Relaxed point defects in La3MoN5 (I4/mcm)

Each is one defect in a periodic cell, named by the atoms that it adds and removes. Nearby atoms may have rearranged, and its site needn't be the most stable one. Unless it was free, the lattice is the bulk crystal's, which may come from another functional.

One interstitial He atom (HeLa6Mo2N10), relaxed in r2SCAN with the lattice free:
19
Lattice="-7.0248 -0.0017 -0.0314 3.5398 3.4988 5.8833 14.1062 14.095 11.7391" pbc="T T T"
N -1.304 4.232 4.003
N 1.058 2.53 4.066
La 4.883 5.751 5.781
La 1.417 4.658 5.853
N 7.065 7.072 6.229
N 2.693 5.907 7.52
N 4.472 8.178 7.707
La 0.028 7 8.645
Mo 3.519 6.998 8.773
Mo 7.122 10.53 8.766
N 8.163 11.59 9.872
N 6.3 9.387 9.975
He 3.955 9.326 10.05
La 5.794 11.751 11.688
La 9.34 12.774 11.677
N 7.045 14.045 11.867
N 11.724 13.111 13.46
N 9.537 15.014 13.511
La 14.146 14.218 14.218
